Relaxed structures: amorphous SiO2/HfO2 with an oxide layer of 75% Dy and 25% V

Each slab has the added oxide between SiO2 below and HfO2 above. Learned potentials melted, quenched and relaxed it. DFT then relaxed only its middle, for up to 12 steps.

A slab (Dy6Hf24O110Si24V2), relaxed in r2SCAN:
166
Lattice="10.5 0 0 0 10.5 0 0 0 30" pbc="T T F"
O 7.487 4.775 5.485
O 4.785 4.361 5.594
O 6.222 2.207 5.757
O 9.976 4.324 5.918
O 9.567 6.902 5.95
O 2.153 3.563 5.954
Si 6.265 3.812 6.043
O 0.274 1.742 6.244
Si 8.825 5.439 6.248
O 1.538 8.068 6.17
O 9.984 9.557 6.339
O 6.051 10.086 6.317
O 8.296 1.01 6.411
Si 0.625 3.317 6.488
Si 3.409 4.463 6.477
O 2.889 5.972 6.499
O 4.306 8.141 6.574
Si 6.728 1.001 6.741
Si 10.488 8.053 6.688
Si 9.77 0.587 6.831
Si 2.859 7.511 6.939
Si 5.507 8.925 7.32
O 6.395 3.799 7.664
O 8.242 5.737 7.734
O 6.797 7.999 7.758
O 0.604 3.731 8.042
O 3.838 4.085 8.011
O 0.049 7.833 8.34
O 9.853 0.628 8.438
O 6.477 1.127 8.369
O 2.609 7.785 8.522
Si 7.15 6.618 8.551
O 4.895 9.647 8.639
Si 5.287 4.387 8.673
O 5.663 5.964 8.739
Si 1.269 8.239 9.342
Si 5.65 0.277 9.511
Si 0.556 3.637 9.68
O 1.099 9.816 9.805
Si 10.493 0.535 9.883
O 7.953 6.781 9.94
O 9.821 4.665 10.038
O 0.39 2.084 10.116
O 5.591 3.75 10.133
O 4.464 0.938 10.375
O 1.212 7.247 10.593
O 6.783 10.253 10.562
O 1.794 4.066 10.666
Si 8.854 5.718 10.774
O 9.349 0.209 10.975
O 7.494 2.191 11.218
Si 7.85 0.603 11.431
Si 6.624 3.546 11.368
O 7.71 4.811 11.53
Si 3.723 0.787 11.836
O 2.479 1.811 11.791
O 9.557 6.607 11.928
Si 2.014 3.322 12.139
Si 0.654 6.998 12.088
O 3.014 9.821 12.075
O 0.508 3.156 12.821
O 5.926 3.797 12.778
O 1.365 5.828 12.866
O 0.871 8.412 12.87
O 7.824 0.267 13.025
O 4.747 1.072 13.009
O 3.066 3.848 13.261
O 6.187 7.672 13.347
Si 2.293 9.058 13.306
O 3.342 7.782 13.649
Dy 6.993 5.595 13.689
Si 10.303 3.358 14.24
Si 4.881 7.759 14.238
O 9.324 4.701 14.26
Dy 4.889 2.664 14.4
V 8.104 0.857 14.65
O 9.414 2.065 14.63
Dy 2.573 5.597 14.592
O 2.137 9.824 14.696
O 4.843 6.197 14.793
O 8.351 7.148 15.079
O 6.716 1.533 15.16
O 0.956 3.633 15.392
O 6.456 4.269 15.36
V 9.639 6.08 15.423
O 0.72 6.629 15.546
O 4.979 8.771 15.536
O 8.373 10.107 15.746
O 3.708 3.977 15.929
O 3.6 1.419 16.024
Dy 7.009 8.519 16.459
Dy 3.124 9.929 16.504
Hf 2.261 2.711 16.625
Hf 5.271 5.202 16.57
O 9.251 5.517 16.927
O 3.497 6.217 17.146
O 1.21 1.149 17.337
O 6.647 6.548 17.376
O 5.952 9.481 18.311
O 5.87 1.939 18.411
O 2.072 3.842 18.425
O 1.825 9.352 18.409
O 8.874 9.401 18.487
O 8.991 1.431 18.606
O 5.335 4.647 18.641
Dy 0.131 5.221 18.611
Hf 0.133 0.15 18.677
O 8.737 4.058 18.836
Hf 7.188 0.621 18.91
Hf 3.386 5.645 18.994
Hf 7.396 5.616 19.063
O 9.207 6.618 19.428
O 1.621 6.569 19.491
O 4.015 7.34 19.767
O 0.475 1.571 20.123
O 3.748 1.891 20.15
Hf 5.461 3.011 20.063
O 6.922 7.28 20.143
Hf 2.132 8.42 20.123
Hf 5.434 8.68 20.122
Hf 9.11 2.758 20.23
Hf 8.764 8.353 20.189
Hf 2.092 2.837 20.298
O 7.237 1.881 20.517
O 0.183 9.33 20.515
O 0.229 4.16 20.618
O 7.205 9.778 20.638
O 3.606 4.397 20.664
O 7.002 4.475 20.691
O 3.694 9.637 20.692
O 1.935 3.198 22.308
O 5.438 3.195 22.307
O 8.932 3.197 22.306
O 1.939 8.448 22.313
O 5.433 8.446 22.306
O 8.934 8.446 22.309
O 1.935 0.476 22.505
O 5.433 0.474 22.505
O 8.935 0.473 22.503
O 1.936 5.726 22.503
O 5.435 5.724 22.501
O 8.936 5.725 22.503
Hf 0.184 4.613 22.791
Hf 3.685 4.612 22.789
Hf 7.184 4.612 22.79
Hf 0.185 9.863 22.794
Hf 3.684 9.861 22.794
Hf 7.183 9.862 22.791
Hf 1.935 1.949 23.893
Hf 5.434 1.949 23.894
Hf 8.934 1.949 23.891
Hf 1.937 7.197 23.895
Hf 5.435 7.198 23.891
Hf 8.935 7.198 23.894
O 0.184 0.804 24.318
O 3.683 0.802 24.32
O 7.185 0.803 24.316
O 0.182 3.245 24.264
O 3.686 3.244 24.265
O 7.185 3.246 24.267
O 0.186 6.052 24.317
O 3.686 6.051 24.316
O 7.186 6.053 24.315
O 0.184 8.494 24.269
O 3.688 8.493 24.271
O 7.182 8.495 24.266

A slab (Dy6Hf24O110Si24V2), relaxed in r2SCAN:
166
Lattice="10.5 0 0 0 10.5 0 0 0 30" pbc="T T F"
O 8.751 1.072 5.464
O 0.899 1.515 5.581
O 9.747 3.645 5.671
O 7.981 8.925 5.741
O 6.188 0.344 5.941
O 9.071 6.394 5.948
O 3.649 1.097 5.996
Si 9.928 2.061 6.051
Si 7.746 10.481 6.181
O 7.373 4.471 6.32
Si 8.949 4.845 6.453
Si 2.13 1.106 6.579
Si 8.864 7.868 6.623
O 10.311 8.581 6.702
Si 5.07 1.144 6.794
O 5.533 2.681 6.96
O 1.906 10.106 7.156
Si 6.373 3.944 7.471
O 9.815 1.931 7.68
O 2.064 2.247 7.712
O 8.029 0.079 7.787
O 5.334 5.141 7.812
Si 0.784 9.171 7.839
O 9.45 4.824 8.01
O 8.181 7.773 8.108
O 4.922 0.519 8.294
O 1.421 7.861 8.524
Si 9.256 0.728 8.619
O 7.304 3.575 8.764
O 10.433 10.126 8.851
O 3.167 4.187 8.961
Si 4.35 5.271 9.08
Si 2.384 2.801 9.176
O 3.718 6.763 9.16
Si 8.465 4.577 9.3
Si 8.415 7.377 9.648
Si 2.541 7.717 9.65
Si 4.849 1.034 9.829
O 7.691 5.917 9.788
O 3.512 1.919 9.935
O 3.026 9.213 9.977
O 8.816 1.167 10.131
O 6.293 1.645 10.13
O 1.09 2.869 10.095
O 9.889 7.172 10.186
O 9.271 3.919 10.511
O 5.036 4.908 10.523
O 7.715 8.57 10.521
Si 7.537 1.417 11.121
O 2.039 7.142 11.104
O 4.713 0.106 11.169
Si 0.122 3.43 11.242
Si 3.308 9.862 11.445
O 2.082 0.246 11.927
Si 8.069 9.059 12.026
O 0.707 4.675 12.105
Si 5.044 5.083 12.121
O 7.423 0.073 12.156
O 7.452 2.546 12.247
Dy 10.46 6.849 12.193
O 10.359 2.332 12.439
O 9.661 9.155 12.412
O 3.631 8.707 12.539
O 6.502 5.5 12.603
O 3.958 6.156 12.612
Si 2.849 7.295 12.579
O 4.563 3.736 12.985
O 7.469 7.945 13.028
Dy 0.434 0.308 13.123
O 8.978 5.74 13.386
Si 7.489 6.381 13.548
O 1.639 7.205 13.593
Dy 6.402 1.885 13.939
Dy 0.098 3.901 14.089
Si 3.714 3.69 14.43
O 2.191 3.117 14.511
O 1.69 10.194 14.857
O 6.96 6.39 15.05
O 7.667 3.342 15.129
O 4.593 2.503 15.155
O 3.787 5.087 15.245
O 7.684 0.811 15.441
O 10.079 2.185 15.544
O 0.065 5.614 15.488
V 8.475 2.122 16.112
O 2.997 8.172 16.125
Si 1.68 9.118 16.075
Dy 2.989 1.301 16.267
O 0.365 8.124 16.335
Dy 7.163 5.027 16.578
Hf 3.556 6.396 16.714
O 4.68 0.284 16.862
V 0.129 6.47 16.872
O 1.745 5.702 17.306
O 1.626 10.208 17.289
O 5.353 5.874 17.421
O 8.979 6.007 17.398
O 8.047 2.7 17.722
Hf 4.892 0.113 18.794
O 3.249 1.501 18.761
O 7.168 4.829 18.918
O 3.48 6.72 18.914
O 6.897 0.608 18.977
O 0.206 4.147 19.028
O 3.567 4.169 19.033
O 0.213 6.741 18.992
O 3.396 9.36 19.042
O 0.133 1.322 19.097
Hf 1.69 0.097 19.302
Hf 1.875 5.274 19.439
Hf 5.229 5.295 19.395
Hf 9.065 5.282 19.399
Hf 7.324 2.496 19.763
O 9.004 8.951 20.022
O 5.605 8.96 20.062
O 5.57 3.416 20.249
Hf 0.165 2.63 20.518
Hf 3.617 2.6 20.515
O 8.82 3.561 20.526
Hf 3.643 8.008 20.5
O 1.568 9.019 20.538
Hf 7.377 9.858 20.509
Hf 10.478 7.856 20.679
O 4.999 1.046 20.834
O 1.874 3.704 20.794
O 8.438 1.106 20.944
O 5.062 6.492 20.943
O 1.889 1.253 20.993
O 8.967 6.415 20.975
O 1.862 6.553 20.996
O 0.022 4.819 22.593
O 3.514 4.811 22.591
O 7.016 4.813 22.589
O 0.015 10.068 22.588
O 3.516 10.063 22.586
O 7.02 10.062 22.587
O 0.018 2.096 22.779
O 3.517 2.089 22.783
O 7.019 2.089 22.782
O 0.019 7.345 22.782
O 3.517 7.338 22.785
O 7.019 7.339 22.783
Hf 1.765 0.978 23.069
Hf 5.267 0.976 23.07
Hf 8.769 0.977 23.072
Hf 1.767 6.226 23.077
Hf 5.267 6.225 23.074
Hf 8.769 6.228 23.073
Hf 0.018 3.562 24.174
Hf 3.517 3.561 24.174
Hf 7.018 3.56 24.172
Hf 0.018 8.815 24.172
Hf 3.518 8.812 24.171
Hf 7.019 8.812 24.172
O 5.266 4.854 24.547
O 8.765 4.854 24.544
O 1.766 10.107 24.541
O 5.267 10.104 24.543
O 8.766 10.105 24.547
O 1.766 2.413 24.598
O 5.268 2.413 24.597
O 8.77 2.413 24.6
O 1.768 4.856 24.553
O 1.768 7.666 24.601
O 5.268 7.664 24.597
O 8.769 7.663 24.6

A slab (Dy6Hf24O110Si24V2), relaxed in r2SCAN:
166
Lattice="10.5 0 0 0 10.5 0 0 0 30" pbc="T T F"
O 8.5 3.417 5.173
O 6.526 1.433 5.691
Si 7.221 2.867 6.093
O 3.839 0.305 6.261
O 5.876 3.805 6.306
Si 9.366 3.855 6.563
Si 5.399 0.698 6.658
O 9.153 5.465 6.715
O 0.466 3.497 6.783
O 6.089 9.77 6.926
O 1.533 9.385 7.112
Si 2.679 0.043 7.409
O 8.234 2.994 7.445
O 3.312 3.668 7.406
O 7.688 7.738 7.503
O 1.906 1.447 7.641
Si 4.943 3.433 7.616
Si 1.785 3.06 7.708
O 5.182 1.82 7.848
Si 8.811 6.591 7.836
O 10.291 7.312 8.028
Si 6.584 8.789 8.093
Si 1.046 8.331 8.291
O 2.461 7.602 8.735
O 5.242 8.067 8.716
O 5.672 4.279 8.796
O 3.459 9.999 8.755
O 8.081 5.749 9.033
O 7.314 9.8 9.142
O 1.367 3.552 9.204
Si 3.756 8.474 9.287
O 0.505 9.265 9.505
Si 6.881 4.898 9.716
O 1.007 1.155 10.37
O 3.302 2.214 10.44
Si 1.692 2.62 10.524
O 7.79 3.8 10.489
O 5.319 0.279 10.633
Si 6.903 10.403 10.586
O 7.742 1.26 10.82
Si 0.615 10.188 10.825
O 6.1 5.741 10.869
O 3.753 8.382 10.888
Si 4.531 1.571 11.241
Si 7.269 2.648 11.447
O 5.649 2.727 11.434
O 9.761 10.332 11.67
O 1.167 3.371 11.806
O 7.342 9.428 11.818
O 1.956 6.763 12.049
Si 2.639 8.182 12.046
O 1.629 9.521 11.955
Si 6.492 6.056 12.405
O 8.12 6.088 12.456
Si 8.731 9.589 12.639
O 4.079 1.176 12.763
O 7.702 2.828 13.017
O 5.759 7.336 12.973
O 9.448 8.202 13.042
Dy 1.651 4.931 13.14
O 3.457 3.772 13.358
O 6.104 4.88 13.514
Si 9.006 6.76 13.624
O 3.206 8.525 13.551
Si 3.936 2.385 13.859
O 10.258 5.817 14.05
O 8.496 10.418 14.038
Si 6.754 3.537 14.128
O 0.221 1.244 14.637
O 5.462 2.548 14.581
Dy 1.906 9.891 14.637
Dy 4.691 7.419 14.739
O 2.743 1.635 14.78
O 3.02 5.933 14.904
O 8.22 6.885 15.032
Si 9.539 0.275 15.259
O 0.899 3.698 15.343
Si 1.321 2.183 15.491
O 10.377 9.387 15.547
O 7.494 3.785 15.566
O 6.107 8.86 15.916
Dy 9.689 5.153 16.074
O 3.451 9.125 16.064
O 3.781 3.802 16.391
V 3.119 5.346 16.49
O 8.672 0.603 16.582
Dy 8.319 8.534 16.559
V 4.893 9.644 16.838
O 4.94 0.853 16.948
O 1.413 1.347 16.857
Dy 5.811 3.04 16.914
O 1.419 5.747 17.014
O 4.424 6.375 17.029
O 9.03 6.722 17.453
O 5.1 9.188 18.46
O 7.67 9.439 18.526
O 6.133 4.398 18.648
O 6.56 1.775 18.703
O 10.049 2.162 18.667
Hf 8.493 0.825 18.849
Hf 1.346 1.062 18.819
O 3.231 2.217 18.773
O 3.154 4.824 18.837
O 10.057 4.771 18.825
O 10.294 10.164 18.831
Hf 1.368 5.912 19.04
O 6.708 6.954 19
O 2.936 10.254 18.965
Hf 4.676 0.911 19.174
Hf 4.827 6.147 19.213
O 2.828 7.293 19.305
Hf 8.614 6.284 19.367
O 0.021 7.268 19.639
Hf 6.669 8.684 20.242
Hf 10.049 3.39 20.328
O 8.319 2.308 20.438
Hf 6.584 3.381 20.361
Hf 3.122 3.485 20.382
Hf 3.257 8.873 20.398
O 1.346 2.31 20.476
Hf 10.019 9.007 20.451
O 4.93 7.612 20.642
O 4.868 2.314 20.666
O 1.379 4.85 20.812
O 8.283 4.816 20.787
O 4.848 4.872 20.846
O 8.361 7.699 20.773
O 4.955 10.152 20.799
O 8.348 10.245 20.788
O 1.378 9.788 20.907
O 3.113 3.689 22.508
O 6.609 3.693 22.511
O 10.115 3.697 22.506
O 3.114 8.941 22.499
O 6.614 8.945 22.503
O 10.114 8.947 22.507
O 3.115 0.968 22.701
O 6.616 0.972 22.696
O 10.115 0.973 22.693
O 3.114 6.215 22.695
O 6.615 6.22 22.698
O 10.113 6.224 22.704
Hf 1.361 5.105 22.99
Hf 4.864 5.101 22.989
Hf 8.365 5.107 22.991
Hf 1.364 10.355 22.985
Hf 4.866 10.354 22.985
Hf 8.365 10.356 22.986
Hf 3.115 2.438 24.092
Hf 6.615 2.438 24.091
Hf 10.116 2.44 24.088
Hf 3.115 7.689 24.083
Hf 6.615 7.691 24.086
Hf 10.115 7.694 24.092
O 1.363 1.29 24.514
O 4.867 1.292 24.513
O 8.366 1.29 24.514
O 1.36 3.732 24.464
O 4.86 3.733 24.468
O 8.366 3.732 24.462
O 1.366 6.543 24.515
O 4.864 6.542 24.509
O 8.362 6.544 24.52
O 1.367 8.984 24.458
O 4.863 8.983 24.457
O 8.364 8.986 24.459

A slab (Dy6Hf24O110Si24V2), relaxed in r2SCAN:
166
Lattice="10.5 0 0 0 10.5 0 0 0 29" pbc="T T F"
O 1.021 2.878 5.174
O 8.848 3.365 5.154
O 9.662 0.844 5.305
O 3.728 3.622 5.34
O 8.934 8.699 5.301
O 1.872 5.429 5.361
O 8.555 5.945 5.384
O 5.6 1.878 5.642
O 6.349 4.383 5.636
Si 10.038 2.383 5.694
Si 2.183 3.877 5.769
Si 7.954 4.515 5.9
O 3.03 7.819 5.988
Si 8.817 10.15 6.036
Si 5.149 3.364 6.088
Si 9.135 7.288 6.103
O 4.617 9.996 6.157
O 7.244 10.468 6.153
Si 1.817 6.752 6.316
O 0.26 7.228 6.281
Si 5.798 0.552 6.533
Si 4.233 8.568 6.823
O 5.679 7.827 7.018
O 10.024 2.492 7.322
O 2.139 3.711 7.39
O 8.171 4.303 7.516
O 8.223 7.359 7.462
O 9.385 9.998 7.537
O 4.959 3.397 7.715
O 2.187 6.271 7.827
O 5.723 0.973 8.115
Si 6.803 7.678 8.187
Si 9.48 3.697 8.264
O 3.749 8.803 8.337
O 1.15 9.013 8.335
O 0.044 4.913 8.366
Si 1.66 4.864 8.423
Si 10.202 9.527 8.819
Si 5.251 2.311 8.854
O 6.411 6.363 9.062
O 6.93 8.917 9.216
Si 2.461 8.954 9.335
O 10.448 0.37 9.728
O 3.884 2.187 9.659
O 9.087 3.048 9.686
O 2.455 4.551 9.799
O 9.408 8.55 9.834
O 6.398 2.728 9.902
O 2.431 10.332 10.213
O 2.296 7.773 10.436
Si 2.884 3.145 10.477
Si 7.934 8.77 10.521
O 1.508 2.329 10.577
Si 7.743 3.197 10.59
Si 6.717 6.091 10.62
Si 1.16 0.737 10.73
O 7.781 4.84 10.773
O 7.566 7.335 11.223
O 5.407 5.661 11.398
O 0.548 5.995 11.444
O 7.777 9.961 11.551
Si 1.687 7.061 11.767
O 3.67 3.429 11.88
O 8.038 2.643 12.053
O 0.794 0.629 12.283
Dy 9.574 4.777 12.289
O 2.887 6.426 12.651
O 0.999 8.158 12.857
O 3.684 9.533 13.023
Dy 7.515 0.795 13.122
O 5.122 1.296 13.215
Si 4.249 2.68 13.214
Hf 4.638 5.826 13.207
O 10.395 3.328 13.653
O 6.059 7.059 13.696
O 8.315 5.564 13.821
O 2.902 2.067 13.915
O 5.14 3.88 13.88
V 3.603 0.184 14.093
Hf 0.609 1.496 14.076
O 9.376 0.519 14.439
Si 7.44 6.776 14.486
V 0.775 7.777 14.545
O 0.076 6.293 14.659
O 8.169 8.188 14.782
O 1.996 10.491 14.779
O 6.96 0.217 15.279
O 2.284 7.542 15.329
O 4.332 5.682 15.364
Dy 9.831 4.303 15.633
O 0.168 8.973 15.697
O 4.431 10.195 15.658
O 7.034 6.043 15.918
O 5.151 2.223 16.037
O 0.653 2.347 16.014
Hf 8.757 9.711 15.976
Si 5.666 0.68 16.135
Hf 5.69 4.204 16.117
O 7.566 3.262 16.358
O 1.373 4.829 16.561
Hf 2.917 6.062 16.65
Dy 2.204 9.546 16.848
Hf 2.022 2.921 17.337
O 3.776 4.195 17.409
O 8.896 0.701 17.456
O 8.823 8.085 17.516
O 2.721 1.062 17.649
O 9.127 4.997 17.601
O 3.327 7.77 17.632
O 6.094 0.504 17.696
Hf 7.586 6.478 17.894
Hf 7.564 2.155 18.023
O 6.095 5.014 18
O 0.766 9.469 18.502
O 6.225 7.754 18.598
O 0.76 3.071 18.809
Dy 4.433 1.027 19.143
O 0.706 6.388 19.114
Dy 10.307 0.88 19.204
O 5.973 2.669 19.172
Hf 10.007 8.104 19.215
Hf 4.732 4.268 19.341
Hf 10.165 4.761 19.261
Hf 4.457 7.88 19.297
O 8.75 2.672 19.566
O 3.378 2.846 19.747
O 3.753 6.066 19.746
O 8.611 6.278 19.731
O 3.618 9.626 19.757
O 8.948 9.711 19.848
O 4.717 0.96 21.414
O 9.964 0.957 21.395
O 4.715 4.458 21.413
O 9.964 4.452 21.398
O 4.717 7.954 21.413
O 9.965 7.957 21.396
O 2.189 0.956 21.601
O 7.435 0.953 21.598
O 2.19 4.452 21.604
O 7.435 4.455 21.592
O 2.191 7.957 21.603
O 7.436 7.953 21.589
Hf 3.307 2.704 21.899
Hf 8.553 2.704 21.876
Hf 3.308 6.205 21.897
Hf 8.555 6.204 21.876
Hf 3.305 9.707 21.896
Hf 8.553 9.703 21.875
Hf 0.712 0.954 22.984
Hf 5.971 0.952 22.996
Hf 0.716 4.451 22.986
Hf 5.972 4.453 22.993
Hf 0.716 7.955 22.984
Hf 5.973 7.951 22.991
O 9.92 9.709 23.35
O 1.864 2.701 23.421
O 4.677 2.708 23.373
O 7.12 2.705 23.409
O 9.922 2.703 23.351
O 1.862 6.204 23.413
O 4.676 6.205 23.373
O 7.121 6.204 23.407
O 9.923 6.205 23.351
O 1.861 9.704 23.417
O 4.676 9.707 23.368
O 7.119 9.698 23.41

A slab (Dy6Hf24O110Si24V2), relaxed in r2SCAN:
166
Lattice="10.5 0 0 0 10.5 0 0 0 30" pbc="T T F"
O 0.058 4.29 5.471
O 0.013 8.662 5.463
O 8.322 10.027 5.541
O 9.067 2.102 5.579
O 1.52 6.485 5.713
O 8.272 7.332 5.736
O 2.605 4.09 5.836
O 2.578 8.879 5.802
O 6.614 1.457 5.86
O 8.034 4.657 5.933
Si 9.26 3.594 6.14
Si 9.034 8.709 6.112
Si 8.101 0.973 6.215
Si 1.323 4.971 6.21
Si 1.286 8.006 6.191
O 4.821 10.1 6.226
O 4.25 2.17 6.32
O 4.728 7.453 6.357
Si 5.319 1.043 6.716
Si 3.852 3.66 6.748
O 4.949 4.838 6.658
Si 8.076 6.075 6.74
Si 3.943 8.838 6.653
Si 5.199 6.271 7.363
O 6.773 6.34 7.624
O 9.126 8.83 7.737
O 8.233 0.871 7.838
O 9.481 3.463 7.757
O 1.112 4.947 7.838
O 9.29 6.03 7.821
O 1.049 8.034 7.803
O 3.565 8.89 8.232
O 5.707 0.946 8.306
O 3.523 3.583 8.308
Si 10.117 4.784 8.461
Si 10.39 8.672 8.739
O 4.507 6.543 8.81
Si 7.152 0.854 9.057
O 1.491 1.993 9.085
O 0.255 10.137 9.247
Si 3.904 7.879 9.472
Si 2.62 3.144 9.567
Si 0.93 0.837 10.038
O 10.162 7.67 9.957
O 7.033 10.022 9.965
O 7.689 1.963 10.14
O 10.038 4.524 10.054
O 2.018 4.451 10.339
O 5.094 8.432 10.377
O 2.718 7.643 10.552
O 3.544 2.445 10.699
O 2.178 0.262 10.891
O 10.285 1.574 10.9
Si 5.839 9.659 11.03
O 4.919 0.445 11.326
Si 8.756 1.727 11.337
Si 0.678 4.615 11.262
Si 3.434 1.074 11.56
Si 10.315 7.558 11.551
O 0.251 6.053 11.926
Si 2.533 8.094 12.121
O 8.918 8.12 12.124
O 8.497 0.368 12.171
O 0.948 8.512 12.204
O 8.635 2.935 12.432
O 6.561 9.137 12.384
O 0.863 3.611 12.511
O 3.447 9.242 12.711
Si 8.117 9.402 12.655
O 3.037 1.377 13.109
O 2.754 6.833 13.148
V 9.06 2.908 14.144
Dy 1.679 2.671 14.241
O 8.393 9.45 14.274
O 10.122 1.613 14.631
O 8.517 6.633 14.578
Dy 3.632 10.201 14.603
Si 2.995 6.836 14.743
O 5.695 0.07 14.786
O 9.884 4.22 14.771
O 7.596 2.824 14.957
O 4.03 5.624 15.045
O 4.402 2.518 15.237
V 8.029 8.038 15.256
O 3.483 8.176 15.545
O 1.564 6.716 15.572
Hf 6.146 1.599 15.732
O 1.967 0.485 16.049
O 1.985 3.937 16.043
Dy 10.143 5.964 16.066
O 6.616 7.752 16.172
Hf 4.004 4.126 16.289
Dy 10.11 0.132 16.463
O 7.923 0.556 16.551
O 9.16 8.171 16.564
O 5.737 3.602 17.424
O 5.53 1.023 17.627
Dy 2.409 7.624 17.565
O 8.515 5.583 17.739
O 0.517 1.795 17.891
O 3.25 2.559 17.94
O 3.488 5.535 17.923
Hf 7.418 7.443 18.017
O 0.868 9.341 17.986
Hf 2.238 0.593 18.094
O 0.654 6.102 18.113
Dy 1.643 4.085 18.234
O 3.532 9.498 18.16
Hf 7.331 0.406 18.426
Hf 7.268 4.258 18.596
O 8.048 2.388 18.721
O 6.173 6.133 18.781
O 6.488 9.038 18.803
O 9.227 0.058 18.904
Hf 4.866 2.242 19.096
O 9.001 7.753 19.245
O 10.316 3.948 19.43
Hf 9.957 1.986 19.64
Hf 4.414 5.694 19.745
O 3.517 0.957 19.846
Hf 9.87 5.961 19.84
Hf 4.664 9.537 19.797
Hf 10.392 9.165 19.875
O 5.61 3.884 20.038
O 3.94 7.583 19.974
O 6.13 0.763 20.14
O 1.024 0.345 20.154
O 2.774 4.506 20.261
O 8.03 4.686 20.42
O 0.949 7.527 20.35
O 8.766 1.739 21.276
O 0.774 2.373 21.424
O 0.48 5.492 21.595
O 8.782 6.632 21.644
O 3.664 9.745 21.552
O 8.954 9.463 21.7
O 5.365 5.846 21.76
O 6.269 9.22 21.841
Hf 2.158 0.67 22.041
Hf 1.873 4.015 22.006
Hf 6.857 4.328 22.027
Hf 7.299 0.566 22.109
O 6.162 2.406 22.182
Hf 1.764 7.277 22.263
O 1.306 9.246 22.378
O 3.185 2.566 22.533
Hf 7.436 7.75 22.789
Hf 9.856 2.251 22.952
O 2.801 5.472 23.012
O 8.49 3.746 23.073
Hf 9.645 5.559 23.169
Hf 4.644 9.386 23.244
Hf 10.029 9.53 23.41
O 7.367 5.822 23.475
O 3.348 7.8 23.47
O 8.679 0.708 23.617
O 0.677 0.802 23.562
Hf 4.771 2.156 23.615
O 0.453 3.939 23.594
Hf 4.655 6.059 23.575
O 5.963 0.467 23.735
O 0.228 7.219 23.655
O 3.449 0.448 23.774
O 5.733 7.772 24.008
O 5.102 4.107 24.089
O 8.495 8.508 24.182
